Relaxed structures from a DFT study of W in place of Nb at the 180° domain wall on (11-20) in R3c LiNbO3

They can include metastable forms and reference structures, such as a clean host or a free molecule. Learned potentials proposed many of the starting structures, and made any amorphous part.

The defect with the wall at one place (Li44Nb43O132W, charge +1), relaxed in r2SCAN+rVV10:
220
Lattice="9.2254 2.9541 0 -9.2254 5.9081 0 4.6119 1.4767 28.1051" pbc="T T T"
O -1.566 2.248 0.288
O 3.058 4.885 0.33
O -6.178 5.202 0.286
O -1.557 7.838 0.331
O 3.15 2.033 0.621
O -1.462 4.987 0.623
Nb 4.098 3.523 1.249
Nb -0.516 6.479 1.249
Nb -2.809 3.507 1.307
Li 0.192 3.563 1.327
Li 7.059 3.565 1.298
Nb -7.419 6.461 1.313
Li -4.416 6.515 1.326
Li 2.447 6.519 1.297
O 5.47 4.975 1.953
O 0.859 7.928 1.953
O 5.457 2.266 2.205
O 0.844 5.22 2.205
O 0.876 1.919 2.262
O -3.736 4.874 2.263
O -1.423 3.383 2.822
O -6.035 6.338 2.822
O 3.179 3.744 2.919
O -1.433 6.698 2.919
O 7.787 3.499 3.162
O 3.175 6.454 3.162
Nb -0.525 2.028 3.831
Li 2.49 2.067 3.819
Nb -5.135 4.98 3.832
Li -2.123 5.021 3.817
Nb 1.775 4.985 3.836
Li 4.762 4.977 3.841
Nb -2.838 7.94 3.838
Li 0.148 7.931 3.84
O 0.875 3.484 4.502
O -3.737 6.439 4.502
O 0.876 0.77 4.739
O -3.736 3.725 4.739
O 5.511 3.388 4.83
O 0.899 6.342 4.831
O 3.205 4.865 5.385
O -1.407 7.819 5.385
O -1.431 2.247 5.477
O -6.043 5.202 5.477
O 3.182 2.007 5.713
O -1.43 4.961 5.713
Nb -2.83 3.506 6.389
Li 0.181 3.544 6.4
Nb 4.081 3.51 6.376
Li 7.067 3.502 6.374
Nb -7.444 6.46 6.387
Li -4.434 6.498 6.398
Nb -0.528 6.463 6.373
Li 2.454 6.456 6.374
O 5.481 4.976 7.053
O 0.869 7.93 7.054
O 5.487 2.265 7.296
O 0.873 5.221 7.297
O 0.883 1.908 7.394
O -3.73 4.861 7.394
O -1.431 3.397 7.952
O 3.152 3.743 8.012
O -6.043 6.352 7.952
O -1.46 6.695 8.011
O 7.777 3.497 8.261
O 3.164 6.452 8.262
Nb -0.504 2.028 8.911
Li 2.499 2.083 8.888
Nb -5.117 4.984 8.911
Li -2.109 5.035 8.891
Li 4.758 5.044 8.915
Li 0.149 7.997 8.918
Nb 1.794 4.998 8.964
Nb -2.815 7.947 8.959
O 0.842 3.512 9.593
O -3.769 6.465 9.594
O 5.37 3.408 9.88
O 9.962 3.729 9.927
O 0.753 6.361 9.887
O 5.349 6.682 9.929
O 3.075 4.84 10.519
O -1.537 7.796 10.519
O 7.682 5.167 10.556
O 3.069 8.121 10.556
O 2.973 2.108 10.846
O -1.641 5.062 10.851
Li 1.322 3.54 11.534
Li 8.281 3.526 11.515
Nb -2.592 3.563 11.455
Nb 4.328 3.593 11.499
Nb -7.203 6.518 11.455
Li -3.292 6.493 11.541
Li 3.671 6.479 11.511
Nb -0.293 6.554 11.509
O 5.259 5.079 12.177
O 0.646 8.037 12.178
O 0.667 1.89 12.431
O -3.947 4.841 12.434
O 5.242 2.226 12.49
O 0.628 5.181 12.492
O 2.935 3.708 13.049
O -6.302 6.306 13.149
O -1.682 6.671 13.055
O -1.691 3.353 13.152
O 7.553 3.607 13.395
O 2.946 6.555 13.386
Li 3.62 2.07 14.039
Li -1.003 5.023 14.027
Nb 2.033 5.055 14.02
Nb 8.952 5.082 14.042
Nb -2.591 8.021 14.036
Nb 4.335 8.031 14.043
Li 1.354 8.056 14.049
Li 5.958 5.091 14.055
O 0.607 3.64 14.725
O -4.009 6.587 14.722
O 5.23 3.397 14.97
O 0.634 6.371 14.954
O 9.813 3.733 15.063
O 5.204 6.686 15.07
O 7.517 5.203 15.629
O 2.898 8.155 15.629
O 2.909 4.862 15.695
O -1.722 7.806 15.711
O 2.914 2.15 15.955
O -1.702 5.118 15.967
Li 1.303 3.597 16.621
Nb 4.313 3.61 16.594
Li 8.255 3.58 16.583
Li 3.625 6.545 16.582
Nb 6.633 6.537 16.597
Li -3.307 6.559 16.594
Nb -0.273 6.551 16.561
Nb 2.015 9.494 16.602
O 5.201 5.112 17.281
O 0.568 8.07 17.281
O 9.8 4.874 17.528
O 5.219 7.849 17.526
O 5.219 2.274 17.634
O 0.558 5.222 17.608
O 2.878 3.746 18.167
O -1.77 6.741 18.223
O 7.501 6.331 18.267
O 2.889 9.317 18.265
O 7.468 3.573 18.51
O 2.907 6.608 18.483
Li 3.576 2.131 19.156
W 6.582 2.126 19.163
Li -0.995 5.082 19.158
Nb 2.019 5.098 19.157
Li 5.9 5.091 19.182
Nb 8.945 5.106 19.181
Li 1.274 8.04 19.167
Nb 4.315 8.03 19.151
O 0.605 3.64 19.845
O -3.996 6.624 19.802
O 5.226 3.366 20.056
O 0.571 6.358 20.057
O 9.787 3.732 20.158
O 5.194 6.707 20.153
O 7.491 5.207 20.716
O -1.75 7.862 20.735
O 2.895 8.17 20.725
O 2.921 4.89 20.788
O 2.891 2.16 21.046
O -1.724 5.126 21.041
Li 1.342 3.57 21.735
Nb 4.314 3.587 21.742
Li 8.256 3.616 21.716
Li -3.308 6.523 21.737
Nb -0.276 6.51 21.743
Li 3.633 6.556 21.71
Nb 6.634 6.553 21.725
Nb 2.017 9.499 21.721
O 5.221 5.101 22.37
O 0.583 8.059 22.367
O 9.819 4.864 22.626
O 5.207 7.811 22.625
O 5.208 2.244 22.686
O 0.611 5.185 22.684
O -1.722 6.696 23.231
O 2.907 3.731 23.258
O 7.539 6.361 23.361
O 2.914 9.302 23.364
O 7.525 3.636 23.594
O 2.914 6.581 23.597
Li 3.642 2.131 24.269
Nb 6.64 2.134 24.279
Li 5.923 5.036 24.29
Li -0.977 5.094 24.277
Nb 2.037 5.083 24.299
Nb 8.943 5.073 24.285
Li 1.301 7.992 24.282
Nb 4.325 8.024 24.286
O 0.641 3.609 24.934
O -3.978 6.562 24.927
O 5.231 3.351 25.17
O 0.617 6.302 25.164
O 9.844 3.72 25.275
O 5.231 6.673 25.274
O 7.54 5.181 25.83
O 2.929 8.133 25.834
O 2.981 4.846 25.896
O -1.636 7.793 25.88
O 12.177 5.084 26.145
O 7.562 8.038 26.143
Li 1.364 3.521 26.812
Li 8.244 3.541 26.777
Li -3.249 6.475 26.805
Li 3.639 6.499 26.785
Nb 6.624 6.55 26.81
Nb 2.011 9.505 26.808
Nb 4.334 3.555 26.875
Nb -0.286 6.515 26.87
O 5.28 5.058 27.475
O 0.663 8.015 27.471
O 5.382 2.207 27.764
O 9.992 4.843 27.804
O 0.767 5.166 27.763
O 5.378 7.796 27.803

The defect with the wall at one place (Li44Nb43O132W, charge +1), relaxed in r2SCAN+rVV10:
220
Lattice="9.2254 2.9541 0 -9.2254 5.9081 0 4.6119 1.4767 28.1051" pbc="T T T"
O -1.572 2.273 0.301
O 3.038 4.903 0.343
O -6.186 5.226 0.3
O -1.578 7.861 0.341
O 3.144 2.056 0.635
O -1.473 5.012 0.63
Nb 4.094 3.556 1.235
Nb -0.527 6.515 1.23
Nb -2.816 3.521 1.294
Li 0.169 3.572 1.319
Li 7.057 3.594 1.301
Nb -7.429 6.475 1.295
Li -4.434 6.53 1.327
Li 2.443 6.548 1.294
O 5.47 4.988 1.961
O 0.855 7.941 1.959
O 5.443 2.278 2.225
O 0.826 5.225 2.21
O 0.878 1.937 2.269
O -3.733 4.889 2.273
O -1.424 3.398 2.829
O -6.037 6.351 2.829
O 3.189 3.769 2.942
O -1.424 6.719 2.936
O 7.784 3.508 3.177
O 3.166 6.461 3.171
Nb -0.519 2.046 3.818
Li 2.506 2.079 3.822
Nb -5.137 4.997 3.819
Li -2.116 5.033 3.815
Nb 1.77 4.986 3.807
Li 4.783 4.977 3.828
Nb -2.833 7.936 3.827
Li 0.167 7.939 3.835
O 0.893 3.488 4.508
O -3.719 6.434 4.51
O 0.892 0.768 4.74
O -3.732 3.709 4.742
O 0.9 6.339 4.848
O 5.528 3.374 4.874
O 3.196 4.886 5.421
O -1.402 7.827 5.42
O -1.4 2.26 5.479
O -6.012 5.207 5.478
O 3.224 2.013 5.736
O -1.415 4.97 5.735
Nb -2.827 3.518 6.379
Li 0.174 3.514 6.395
Li 7.116 3.548 6.368
Nb 4.083 3.562 6.363
Nb -7.435 6.481 6.383
Li -4.448 6.457 6.389
Nb -0.506 6.485 6.364
Li 2.464 6.501 6.369
O 5.531 4.946 7.063
O 0.916 7.912 7.059
O 0.886 5.182 7.318
O 0.911 1.902 7.379
O 5.556 2.209 7.371
O -3.683 4.864 7.388
O -5.979 6.339 7.946
O -1.388 3.364 7.951
O 3.235 3.713 8.048
O -1.419 6.707 8.049
O 7.801 3.448 8.302
O 3.201 6.431 8.259
Li 2.533 2.031 8.936
Nb -5.138 4.965 8.923
Li -2.095 4.977 8.922
Nb 1.788 4.974 8.949
Li 4.803 4.99 8.948
W -2.775 7.945 8.942
Li 0.231 7.94 8.95
Nb -0.508 2.041 8.952
O 0.899 3.464 9.622
O -3.661 6.498 9.596
O 10.142 3.709 9.838
O 5.532 6.696 9.837
O 5.577 3.33 9.884
O 0.929 6.326 9.939
O 3.25 4.85 10.496
O -1.411 7.797 10.471
O 7.813 5.177 10.578
O 3.232 8.152 10.576
O 3.238 2.002 10.823
O -1.394 4.96 10.823
Li 0.183 3.527 11.522
Nb 4.08 3.519 11.544
Li 7.114 3.513 11.51
Nb 11.018 3.532 11.502
Li -4.449 6.49 11.523
Nb -0.506 6.461 11.511
Li 2.505 6.473 11.484
Nb 6.401 6.488 11.507
O 5.509 4.954 12.137
O 0.892 7.923 12.15
O 5.527 2.265 12.395
O 0.897 5.21 12.41
O 0.909 1.917 12.475
O -3.71 4.869 12.475
O -1.397 3.386 13.033
O -6.007 6.338 13.041
O -1.424 6.675 13.134
O 3.172 3.7 13.151
O 7.815 3.484 13.381
O 3.2 6.431 13.378
Li -2.152 4.98 14.049
Li 2.452 2.014 14.055
Nb 6.397 2.049 14.07
Nb 1.773 5.016 14.087
Li 4.81 5.047 14.076
Nb 8.697 4.992 14.059
Nb 4.08 7.941 14.061
Li 0.185 8.001 14.065
O 0.86 3.516 14.719
O -3.748 6.464 14.709
O 5.488 3.401 15.05
O 10.108 3.766 14.954
O 5.496 6.718 14.951
O 0.872 6.364 15.056
O 3.178 4.891 15.612
O -1.436 7.845 15.614
O 7.752 5.23 15.669
O 3.139 8.181 15.672
O 3.16 2.034 15.926
O -1.453 4.993 15.926
Nb 4.101 3.516 16.594
Li 0.135 3.591 16.592
Li 7.099 3.577 16.563
Nb 11.01 3.551 16.649
Li -4.474 6.543 16.588
Nb -0.522 6.477 16.606
Li 2.484 6.53 16.571
Nb 6.399 6.507 16.648
O 5.447 5.01 17.253
O 0.832 7.964 17.257
O 9.96 4.902 17.547
O 5.347 7.856 17.547
O 5.342 2.275 17.583
O 0.729 5.231 17.584
O 3.052 3.711 18.217
O 7.681 6.343 18.175
O -1.566 6.663 18.223
O 3.067 9.296 18.176
O 7.573 3.604 18.511
O 2.961 6.558 18.512
Nb 6.619 2.121 19.147
Nb 2.011 5.069 19.141
Li 3.655 2.072 19.187
Li -0.954 5.025 19.19
Li 5.914 5.034 19.213
Nb 8.922 5.083 19.192
Li 1.306 7.985 19.215
Nb 4.309 8.039 19.191
O 0.64 3.617 19.84
O -3.973 6.572 19.842
O 5.263 3.374 20.092
O 0.651 6.326 20.093
O 9.848 3.717 20.151
O 5.236 6.672 20.152
O 7.535 5.208 20.71
O 2.922 8.162 20.71
O 2.931 4.849 20.807
O -1.682 7.805 20.808
O 2.935 2.139 21.051
O -1.677 5.094 21.052
Li 1.349 3.612 21.728
Nb 4.333 3.605 21.732
Li 8.239 3.571 21.707
Nb 11.25 3.608 21.717
Li 3.624 6.525 21.705
Li -3.263 6.565 21.729
Nb -0.276 6.558 21.729
Nb 6.636 6.562 21.715
O 5.235 5.108 22.391
O 0.623 8.062 22.391
O 9.848 4.867 22.628
O 5.236 7.822 22.627
O 5.213 2.25 22.717
O 0.6 5.203 22.718
O 2.907 3.727 23.273
O -1.706 6.681 23.273
O 7.541 6.344 23.365
O 2.928 9.298 23.366
O 7.542 3.631 23.601
O 2.93 6.585 23.602
Li 3.656 2.136 24.265
Nb 6.643 2.129 24.266
Li 5.928 5.048 24.287
Li -0.958 5.091 24.265
Nb 2.03 5.084 24.267
Nb 8.941 5.089 24.273
Li 1.314 8.002 24.285
Nb 4.331 8.041 24.274
O 0.63 3.616 24.942
O -3.983 6.57 24.942
O 5.238 3.37 25.184
O 0.626 6.324 25.184
O 9.84 3.731 25.283
O 5.229 6.685 25.282
O 7.541 5.194 25.842
O 2.929 8.149 25.843
O 2.96 4.848 25.899
O -1.652 7.803 25.899
O 12.171 5.094 26.152
O 7.56 8.047 26.152
Li 1.357 3.55 26.806
Li 8.222 3.552 26.78
Nb 11.223 3.606 26.793
Li -3.255 6.503 26.805
Li 3.612 6.505 26.778
Nb 6.613 6.56 26.799
Nb 4.32 3.588 26.854
Nb -0.294 6.544 26.855
O 5.267 5.081 27.48
O 0.654 8.036 27.482
O 5.364 2.231 27.772
O 9.983 4.868 27.819
O 0.749 5.185 27.773
O 5.371 7.821 27.816

The defect with the wall at one place (Li44Nb43O132W, charge +1), relaxed in r2SCAN+rVV10:
220
Lattice="9.2254 2.9541 0 -9.2254 5.9081 0 4.6119 1.4767 28.1051" pbc="T T T"
O -1.586 2.271 0.299
O 3.028 4.903 0.34
O -6.199 5.224 0.298
O -1.583 7.856 0.341
O 3.128 2.052 0.629
O -1.485 5.008 0.63
Nb 4.078 3.55 1.236
Nb -0.526 6.502 1.229
Nb -2.825 3.515 1.295
Li 0.173 3.571 1.324
Li 7.041 3.587 1.292
Nb -7.439 6.469 1.296
Li -4.445 6.525 1.321
Li 2.433 6.54 1.295
O 5.454 4.988 1.958
O 0.841 7.942 1.962
O 5.431 2.274 2.213
O 0.819 5.23 2.215
O 0.862 1.933 2.274
O -3.751 4.887 2.275
O -1.44 3.4 2.829
O -6.052 6.353 2.829
O 3.169 3.764 2.929
O -1.446 6.72 2.931
O 7.765 3.515 3.167
O 3.156 6.467 3.171
Nb -0.538 2.045 3.817
Li 2.473 2.083 3.807
Nb -5.147 4.999 3.816
Li -2.133 5.032 3.812
Nb 1.761 4.989 3.828
Li 4.753 4.988 3.83
Nb -2.843 7.932 3.814
Li 0.143 7.937 3.834
O 0.869 3.49 4.508
O -3.744 6.447 4.511
O 0.861 0.772 4.746
O -3.751 3.727 4.749
O 5.502 3.394 4.842
O 0.89 6.347 4.843
O 3.194 4.874 5.402
O -1.421 7.836 5.399
O -1.429 2.262 5.484
O -6.043 5.218 5.482
O 3.173 2.019 5.719
O -1.441 4.973 5.718
Nb 4.1 3.518 6.339
Nb -2.836 3.51 6.382
Li 0.157 3.533 6.386
Li 7.071 3.521 6.375
Nb -7.447 6.461 6.374
Li -4.436 6.488 6.402
Nb -0.544 6.485 6.363
Li 2.458 6.485 6.362
O 5.488 4.974 7.061
O 0.874 7.926 7.053
O 5.482 2.259 7.309
O 0.867 5.207 7.301
O 0.885 1.908 7.401
O -3.729 4.859 7.406
O -1.426 3.402 7.962
O 3.169 3.738 8.025
O -6.043 6.35 7.96
O -1.448 6.7 8.022
O 7.774 3.5 8.276
O 3.169 6.45 8.267
Nb -0.497 2.036 8.909
Li 2.514 2.064 8.898
Nb -5.121 4.992 8.917
Li -2.119 5.041 8.892
Nb 1.827 4.954 8.9
Li 4.794 5.04 8.918
Li 0.161 8.007 8.896
Nb -2.822 7.952 8.961
O 0.854 3.516 9.609
O -3.763 6.458 9.599
O 5.369 3.39 9.911
O 9.965 3.728 9.933
O 0.791 6.363 9.875
O 5.352 6.676 9.943
O 3.097 4.848 10.536
O -1.538 7.783 10.538
O 7.69 5.173 10.563
O 3.068 8.125 10.562
O 2.981 2.1 10.866
O -1.643 5.074 10.881
Nb -0.251 6.54 11.436
Li 8.299 3.516 11.502
Nb -2.594 3.555 11.459
Nb 4.282 3.63 11.506
Nb -7.214 6.518 11.47
Li -3.289 6.501 11.536
Li 3.682 6.502 11.509
Li 1.278 3.541 11.558
O 5.269 5.075 12.195
O 0.634 8.028 12.184
O 0.643 1.874 12.441
O -3.944 4.846 12.439
O 5.258 2.239 12.543
O 0.596 5.182 12.504
O 2.912 3.721 13.048
O -1.727 6.718 13.093
O -1.686 3.332 13.158
O -6.301 6.314 13.157
O 7.518 3.543 13.394
O 2.952 6.569 13.37
Li 3.591 2.091 14.031
Li -0.991 5.047 14.023
Nb 2.023 5.097 14.039
W -2.625 8.016 14.015
Nb 4.331 8.03 14.046
Li 5.943 5.099 14.076
Nb 8.957 5.105 14.073
Li 1.308 8.049 14.061
O 0.63 3.623 14.742
O -3.969 6.601 14.699
O 5.263 3.358 14.948
O 0.608 6.348 14.944
O 9.797 3.718 15.058
O 5.203 6.69 15.056
O 7.507 5.188 15.61
O -1.746 7.829 15.615
O 2.909 8.149 15.616
O 2.924 4.863 15.676
O 2.915 2.144 15.931
O -1.702 5.109 15.925
Li 1.356 3.573 16.619
Nb 4.333 3.581 16.607
Li 8.249 3.587 16.592
Li -3.295 6.53 16.611
Nb -0.273 6.509 16.616
Li 3.64 6.537 16.595
Nb 6.641 6.542 16.603
Nb 2.023 9.489 16.597
O 5.219 5.098 17.258
O 0.578 8.055 17.252
O 9.834 4.872 17.512
O 5.221 7.819 17.511
O 5.212 2.244 17.579
O 0.613 5.192 17.573
O -1.713 6.689 18.132
O 2.914 3.726 18.157
O 7.524 6.351 18.25
O 2.898 9.291 18.251
O 7.522 3.634 18.49
O 2.909 6.581 18.493
Li 3.622 2.102 19.157
Li -0.993 5.063 19.169
Nb 2.041 5.063 19.173
Li 5.936 5.06 19.163
Nb 8.954 5.061 19.161
Nb -2.583 8.025 19.159
Li 1.317 8.013 19.155
Nb 4.336 8.013 19.162
O 0.611 3.631 19.816
O -4.006 6.582 19.813
O 5.216 3.385 20.058
O 0.599 6.336 20.052
O 9.829 3.724 20.152
O 5.216 6.678 20.153
O 7.523 5.201 20.726
O 2.912 8.152 20.729
O 2.925 4.875 20.806
O -1.691 7.822 20.792
O 2.908 2.15 21.051
O -1.707 5.104 21.052
Li 1.332 3.571 21.725
Nb 4.342 3.576 21.723
Li 8.254 3.582 21.713
Li -3.279 6.525 21.719
Nb -0.272 6.533 21.719
Li 3.645 6.539 21.721
Nb 6.646 6.535 21.718
Nb 2.034 9.489 21.716
O 5.226 5.097 22.38
O 0.611 8.053 22.376
O 9.831 4.858 22.629
O 5.216 7.81 22.632
O 5.218 2.233 22.698
O 0.605 5.19 22.696
O 2.908 3.727 23.264
O -1.705 6.683 23.263
O 7.534 6.348 23.373
O 2.922 9.302 23.372
O 7.529 3.63 23.604
O 2.915 6.584 23.605
Li 3.643 2.131 24.272
Li 5.917 5.038 24.283
Li -0.968 5.085 24.269
Nb 2.029 5.073 24.268
Nb 8.94 5.077 24.271
Nb -2.582 8.026 24.268
Li 1.305 7.992 24.284
Nb 4.325 8.034 24.275
O 0.626 3.612 24.936
O -3.985 6.567 24.937
O 5.225 3.361 25.178
O 0.611 6.314 25.177
O 9.832 3.723 25.283
O 5.219 6.678 25.285
O 7.534 5.188 25.845
O 2.92 8.144 25.845
O 2.955 4.845 25.896
O -1.657 7.799 25.897
O 12.162 5.091 26.153
O 7.548 8.044 26.152
Li 1.347 3.54 26.806
Li 8.225 3.547 26.781
Nb 11.22 3.6 26.801
Li -3.264 6.495 26.807
Li 3.607 6.501 26.779
Nb 6.608 6.55 26.795
Nb 4.314 3.58 26.853
Nb -0.299 6.534 26.853
O 5.257 5.076 27.48
O 0.645 8.028 27.48
O 5.352 2.226 27.771
O 9.973 4.861 27.815
O 0.739 5.179 27.771
O 5.359 7.818 27.816

The defect with the wall at one place (Li44Nb43O132W, charge +1), relaxed in r2SCAN+rVV10:
220
Lattice="9.2254 2.9541 0 -9.2254 5.9081 0 4.6119 1.4767 28.1051" pbc="T T T"
O -1.578 2.265 0.294
O 3.032 4.901 0.342
O -6.191 5.217 0.294
O -1.579 7.855 0.344
O 3.134 2.05 0.629
O -1.479 5.006 0.63
Nb 4.08 3.549 1.24
Nb -0.524 6.502 1.232
Nb -2.822 3.518 1.301
Li 0.169 3.568 1.325
Li 7.045 3.588 1.294
Nb -7.436 6.472 1.302
Li -4.446 6.522 1.323
Li 2.437 6.54 1.297
O 5.46 4.983 1.957
O 0.847 7.937 1.96
O 5.43 2.272 2.217
O 0.817 5.226 2.218
O 0.865 1.93 2.265
O -3.748 4.885 2.266
O -1.435 3.397 2.824
O -6.047 6.35 2.824
O 3.173 3.765 2.934
O -1.443 6.721 2.936
O 7.763 3.509 3.17
O 3.154 6.46 3.174
Nb -0.54 2.04 3.825
Li 2.477 2.08 3.812
Nb -5.151 4.995 3.826
Li -2.128 5.03 3.814
Nb 1.756 4.992 3.83
Li 4.759 4.986 3.827
Nb -2.846 7.933 3.819
Li 0.151 7.936 3.833
O 0.871 3.487 4.506
O -3.743 6.443 4.509
O 0.865 0.768 4.735
O -3.749 3.721 4.736
O 5.493 3.386 4.855
O 0.881 6.34 4.853
O 3.184 4.879 5.421
O -1.432 7.841 5.418
O -1.43 2.261 5.474
O -6.045 5.217 5.472
O 3.179 2.023 5.728
O -1.438 4.978 5.724
Nb 1.758 0.578 6.385
Nb -2.854 3.533 6.386
Li 0.129 3.521 6.384
Nb 4.09 3.533 6.35
Li 7.073 3.546 6.386
Li -4.467 6.481 6.401
Nb -0.553 6.497 6.375
Li 2.456 6.51 6.368
O 5.495 4.969 7.063
O 0.879 7.922 7.056
O 5.481 2.25 7.33
O 0.863 5.194 7.31
O 0.886 1.921 7.378
O -3.728 4.871 7.382
O -1.417 3.389 7.941
O -6.031 6.34 7.938
O 3.187 3.726 8.06
O -1.429 6.679 8.056
O 7.792 3.487 8.292
O 3.171 6.441 8.28
Nb -0.542 2.044 8.942
Li 2.468 2.004 8.945
Nb 1.806 4.937 8.888
Nb -5.162 4.996 8.942
Li -2.168 4.976 8.934
Li 4.83 5.02 8.943
Li 0.194 8.002 8.932
Nb -2.834 7.926 8.952
O 0.86 3.511 9.627
O -3.753 6.445 9.623
O 10.105 3.763 9.857
O 0.882 6.346 9.949
O 5.476 6.693 9.86
O 5.491 3.378 9.987
O 3.17 4.899 10.539
O -1.439 7.839 10.54
O 7.754 5.232 10.572
O 3.136 8.188 10.568
O 3.168 2.034 10.844
O -1.47 4.986 10.843
Li 7.102 3.573 11.429
Nb -0.435 6.456 11.383
Li 2.529 6.548 11.438
Li 0.114 3.557 11.495
Nb 4.089 3.551 11.459
Nb 10.996 3.55 11.546
Li -4.501 6.52 11.485
Nb 6.386 6.491 11.532
O 5.458 4.979 12.169
O 0.827 7.956 12.166
O -3.878 4.886 12.444
O 0.719 1.931 12.456
O 5.355 2.24 12.549
O 0.687 5.217 12.514
O -1.543 3.359 13.078
O 3.056 3.707 13.116
O -6.149 6.339 13.069
O -1.596 6.701 13.126
O 7.54 3.531 13.418
O 2.97 6.552 13.383
Li -0.945 5.04 14.042
Nb 2.023 5.069 14.026
W -2.6 7.97 13.983
Li 3.659 2.072 14.066
Li 5.907 5.015 14.12
Nb 8.921 5.112 14.116
Li 1.273 7.983 14.111
Nb 4.294 8.028 14.083
O -3.928 6.574 14.7
O 0.655 3.608 14.759
O 5.294 3.327 14.979
O 9.824 3.7 15.033
O 0.647 6.324 14.978
O 5.226 6.666 15.031
O 7.517 5.192 15.589
O -1.73 7.804 15.626
O 2.924 8.16 15.589
O 2.935 4.847 15.691
O 2.933 2.135 15.931
O -1.682 5.095 15.921
Li 1.373 3.6 16.632
Nb 4.345 3.587 16.603
Li 8.217 3.561 16.588
Nb 11.235 3.607 16.604
Nb -0.274 6.52 16.624
Li 3.618 6.519 16.601
Li -3.278 6.561 16.613
Nb 6.628 6.566 16.61
O 5.233 5.099 17.261
O 0.591 8.058 17.255
O 9.843 4.869 17.5
O 5.228 7.818 17.497
O 5.207 2.243 17.599
O 0.607 5.194 17.591
O -1.714 6.683 18.141
O 2.913 3.721 18.165
O 7.533 6.345 18.236
O 2.908 9.286 18.236
O 7.528 3.63 18.487
O 2.914 6.579 18.49
Li 3.636 2.105 19.153
Li -0.978 5.064 19.167
Nb 2.044 5.059 19.174
Li 5.941 5.052 19.164
Nb 8.955 5.056 19.166
Nb -2.584 8.025 19.162
Li 1.325 8.003 19.158
Nb 4.339 8.008 19.168
O 0.613 3.623 19.817
O -4.003 6.573 19.815
O 5.221 3.384 20.063
O 9.837 3.721 20.143
O 0.604 6.334 20.057
O 5.224 6.673 20.144
O 7.531 5.201 20.718
O 2.919 8.153 20.72
O 2.928 4.875 20.809
O -1.69 7.821 20.794
O 2.912 2.147 21.048
O -1.703 5.101 21.05
Li 1.337 3.571 21.729
Nb 4.344 3.575 21.729
Li 8.254 3.579 21.717
Li -3.273 6.524 21.725
Nb -0.269 6.531 21.722
Li 3.645 6.537 21.724
Nb 6.652 6.535 21.722
Nb 2.04 9.49 21.72
O 5.234 5.096 22.378
O 0.619 8.053 22.374
O 9.836 4.852 22.627
O 5.222 7.804 22.629
O 5.22 2.231 22.699
O 0.607 5.188 22.697
O 2.91 3.726 23.263
O -1.702 6.682 23.262
O 7.545 6.346 23.37
O 2.932 9.301 23.369
O 7.533 3.629 23.603
O 2.919 6.583 23.605
Li 3.652 2.134 24.274
Li 5.922 5.03 24.286
Li -0.96 5.089 24.271
Nb 2.033 5.074 24.273
Nb 8.947 5.072 24.275
Nb -2.578 8.027 24.273
Li 1.308 7.984 24.287
Nb 4.332 8.028 24.278
O 0.635 3.605 24.936
O -3.977 6.56 24.938
O 5.23 3.354 25.177
O 0.616 6.307 25.177
O 9.84 3.717 25.281
O 5.226 6.672 25.283
O 7.542 5.185 25.844
O 2.928 8.142 25.843
O 2.965 4.843 25.894
O -1.647 7.797 25.895
O 12.166 5.087 26.152
O 7.552 8.04 26.151
Li 1.356 3.534 26.81
Li 8.23 3.544 26.784
Nb 11.224 3.598 26.802
Li -3.254 6.49 26.81
Li 3.613 6.499 26.781
Nb 6.614 6.547 26.797
Nb 4.319 3.574 26.861
Nb -0.293 6.527 26.862
O 5.265 5.071 27.48
O 0.653 8.023 27.48
O 5.362 2.219 27.768
O 9.976 4.854 27.815
O 0.749 5.172 27.768
O 5.362 7.812 27.817
